Relaxed crystal structures

ScRu6P4 (P-6m2), relaxed in r2SCAN:
{"group": "P-6m2", "cell": {"a": 6.89, "c": 3.648}, "sites": [["Sc", "1a", 0, 0, 0], ["Ru", "3j", 0.5358, 0.4642, 0], ["Ru", "3k", 0.1968, 0.8032, 0.5], ["P", "1c", "1/3", "2/3", 0], ["P", "3k", 0.8141, 0.1859, 0.5]]}

ScBe2P2 (P-3m1), relaxed in r2SCAN:
{"group": "P-3m1", "cell": {"a": 3.658, "c": 6.089}, "sites": [["Sc", "1a", 0, 0, 0], ["Be", "2d", "1/3", "2/3", 0.6387], ["P", "2d", "1/3", "2/3", 0.2721]]}

ScBe4P4 (P-3m1), relaxed in r2SCAN:
{"group": "P-3m1", "cell": {"a": 3.571, "c": 12.007}, "sites": [["Sc", "1a", 0, 0, 0], ["P", "2d", "1/3", "2/3", 0.1375], ["Be", "2d", "2/3", "1/3", 0.1979], ["P", "2d", "2/3", "1/3", 0.3783], ["Be", "2d", "1/3", "2/3", 0.442]]}

ScNb2C2P (P63/mmc), relaxed in r2SCAN:
{"group": "P6_3/mmc", "cell": {"a": 3.27, "c": 17.126}, "sites": [["Sc", "2a", 0, 0, 0], ["Nb", "4f", "1/3", "2/3", 0.1469], ["C", "4f", "1/3", "2/3", 0.5821], ["P", "2b", 0, 0, 0.25]]}

Sc3Be8Si2P6 (P-3m1), relaxed in r2SCAN:
{"group": "P-3m1", "cell": {"a": 7.339, "c": 6.151}, "sites": [["Sc", "3e", 0.5, 0, 0], ["Si", "2d", "2/3", "1/3", 0.2567], ["Be", "2d", "2/3", "1/3", 0.6272], ["P", "6i", 0.1677, 0.8323, 0.2697], ["Be", "6i", 0.1629, 0.8371, 0.6339]]}

Sc3Be8P8 (P-3m1), relaxed in r2SCAN:
{"group": "P-3m1", "cell": {"a": 7.282, "c": 6.119}, "sites": [["Sc", "3e", 0.5, 0, 0], ["P", "2d", "2/3", "1/3", 0.2587], ["Be", "2d", "2/3", "1/3", 0.6215], ["P", "6i", 0.1675, 0.8325, 0.2701], ["Be", "6i", 0.1653, 0.8347, 0.6351]]}

LiSc2Be8P8 (C2/m), relaxed in r2SCAN:
{"group": "C2/m", "cell": {"a": 12.516, "b": 7.232, "c": 6.188, "beta": 91.17}, "sites": [["Li", "2b", 0, 0.5, 0], ["Sc", "4e", 0.25, 0.25, 0], ["P", "4i", 0.6673, 0, 0.2565], ["P", "4i", 0.1658, 0, 0.2591], ["P", "8j", 0.9145, 0.251, 0.2758], ["Be", "4i", 0.6674, 0, 0.6162], ["Be", "4i", 0.1655, 0, 0.6208], ["Be", "8j", 0.9176, 0.2498, 0.6323]]}

LiSc2Be6P6 (P-31m), relaxed in r2SCAN:
{"group": "P-31m", "cell": {"a": 6.315, "c": 6.118}, "sites": [["Li", "1a", 0, 0, 0], ["Sc", "2c", "1/3", "2/3", 0], ["P", "6k", 0.3314, 0, 0.2675], ["Be", "6k", 0.3364, 0, 0.6321]]}

Sc3Be8P8 (C2/m), relaxed in r2SCAN:
{"group": "C2/m", "cell": {"a": 12.602, "b": 7.29, "c": 8.802, "beta": 136.05}, "sites": [["Sc", "2b", 0, 0.5, 0], ["Sc", "4e", 0.25, 0.25, 0], ["P", "4i", 0.8022, 0, 0.2709], ["P", "4i", 0.2941, 0, 0.255], ["P", "8j", 0.0515, 0.2525, 0.2706], ["Be", "4i", 0.984, 0, 0.6425], ["Be", "4i", 0.4778, 0, 0.6174], ["Be", "8j", 0.2351, 0.2583, 0.6361]]}

Sc3Be8P8 (P-3m1), relaxed in r2SCAN:
{"group": "P-3m1", "cell": {"a": 3.624, "c": 24.189}, "sites": [["Sc", "1a", 0, 0, 0], ["P", "2d", "1/3", "2/3", 0.0687], ["Be", "2d", "2/3", "1/3", 0.0923], ["Be", "2d", "1/3", "2/3", 0.1604], ["P", "2d", "2/3", "1/3", 0.1851], ["Sc", "2c", 0, 0, 0.2571], ["P", "2d", "1/3", "2/3", 0.3214], ["Be", "2d", "2/3", "1/3", 0.3524], ["P", "2d", "2/3", "1/3", 0.4404], ["Be", "2d", "1/3", "2/3", 0.4687]]}
